Relaxed structures: Fm-3m Al(100) on I4/mmm KrF2(112)

6 cells of Al(100) on 2 of KrF2(112), with [011] along [1-10]; the film is strained by +2.1% and +0.9% in the plane and −1.5% along its normal. The learned potential PET-MAD placed the film on the substrate, for up to three pairs of terminations. DFT then relaxed up to 6 Å on each side of the interface, with the rest of the substrate held and the rest of the film rigid, and the same atoms of each slab alone.

The interface (Al36F36Kr18), relaxed in r2SCAN+rVV10:
90
Lattice="0 5.6766 0 -8.6158 0 0 0 0 44.8" pbc="T T F"
F -5.305 0.076 6.952
F -0.997 0.076 6.952
Kr -6.69 0.078 8.238
Kr -2.382 0.078 8.238
F -7.478 2.919 9.302
F -3.17 2.919 9.302
F -8.088 0.074 9.54
F -3.78 0.074 9.54
Kr -4.534 2.903 10.651
Kr -0.226 2.903 10.651
F -5.773 0.055 11.476
F -1.465 0.055 11.476
F -5.884 2.885 11.986
F -1.576 2.885 11.986
Kr -7.067 0.028 12.878
Kr -2.759 0.028 12.878
F -7.908 2.838 13.888
F -3.6 2.838 13.888
F -8.354 0 14.279
F -4.047 0 14.279
Kr -5.042 2.838 15.151
Kr -0.734 2.838 15.151
F -6.038 0 16.023
F -1.73 0 16.023
F -6.484 2.838 16.414
F -2.176 2.838 16.414
Kr -7.48 0 17.286
Kr -3.172 0 17.286
F -8.476 2.838 18.158
F -4.168 2.838 18.158
F -4.614 0 18.549
F -0.306 0 18.549
Kr -5.61 2.838 19.421
Kr -1.302 2.838 19.421
F -6.606 0 20.293
F -2.298 0 20.293
F -7.052 2.838 20.684
F -2.744 2.838 20.684
Kr -8.044 0.011 21.517
Kr -3.736 0.032 21.553
F -0.905 0.012 22.756
F -5.151 0.081 22.818
F -2.97 2.474 23.355
Kr -1.119 2.85 23.377
F -7.875 3.228 23.404
Kr -5.301 3.096 24.862
Kr -7.375 0.31 25.144
Kr -2.654 0.008 25.31
F -4.556 0.985 27.644
F -0.234 2.023 27.669
F -7.027 3.629 27.71
F -2.071 3.588 27.727
F -4.533 3.782 27.746
F -0.262 5.202 27.706
Al -7.425 2.211 28.798
Al -1.637 2.201 28.827
Al -7.409 5.086 28.787
Al -1.692 5.061 28.808
Al -4.536 2.335 28.896
Al -4.537 5.233 28.852
Al -0.218 3.678 30.746
Al -0.218 0.828 30.803
Al -5.954 0.866 30.76
Al -3.107 0.867 30.754
Al -5.97 3.71 30.795
Al -3.096 3.706 30.809
Al -7.395 2.283 32.734
Al -4.527 2.259 32.748
Al -1.651 2.281 32.734
Al -7.396 5.108 32.739
Al -1.65 5.109 32.737
Al -4.525 5.136 32.755
Al -5.959 0.858 34.766
Al -3.087 0.858 34.766
Al -0.215 0.858 34.766
Al -5.959 3.696 34.766
Al -3.087 3.696 34.766
Al -0.215 3.696 34.766
Al -7.396 2.275 36.755
Al -4.524 2.275 36.755
Al -1.652 2.275 36.755
Al -7.396 5.114 36.755
Al -4.524 5.114 36.755
Al -1.652 5.114 36.755
Al -5.96 0.855 38.761
Al -3.088 0.855 38.761
Al -0.217 0.855 38.761
Al -5.96 3.693 38.761
Al -3.088 3.693 38.761
Al -0.217 3.693 38.761

The strained slab of Fm-3m Al(100) alone (Al36), relaxed in r2SCAN+rVV10:
36
Lattice="0 5.6766 0 -8.6158 0 0 0 0 23.04" pbc="T T F"
Al -6.891 2.267 6.517
Al -4.019 2.267 6.517
Al -1.147 2.267 6.517
Al -6.891 5.105 6.517
Al -4.019 5.105 6.517
Al -1.147 5.105 6.517
Al -8.327 0.848 8.486
Al -5.455 0.848 8.486
Al -2.583 0.848 8.486
Al -8.327 3.686 8.486
Al -5.455 3.686 8.486
Al -2.583 3.686 8.486
Al -6.891 2.267 10.468
Al -4.019 2.267 10.468
Al -1.147 2.267 10.468
Al -6.891 5.106 10.468
Al -4.019 5.106 10.468
Al -1.147 5.106 10.468
Al -8.327 0.849 12.518
Al -5.455 0.849 12.518
Al -2.583 0.849 12.518
Al -8.327 3.687 12.518
Al -5.455 3.687 12.518
Al -2.583 3.687 12.518
Al -6.891 2.266 14.507
Al -4.019 2.266 14.507
Al -1.147 2.266 14.507
Al -6.891 5.104 14.507
Al -4.019 5.104 14.507
Al -1.147 5.104 14.507
Al -8.328 0.845 16.513
Al -5.456 0.845 16.513
Al -2.584 0.845 16.513
Al -8.328 3.683 16.513
Al -5.456 3.683 16.513
Al -2.584 3.683 16.513
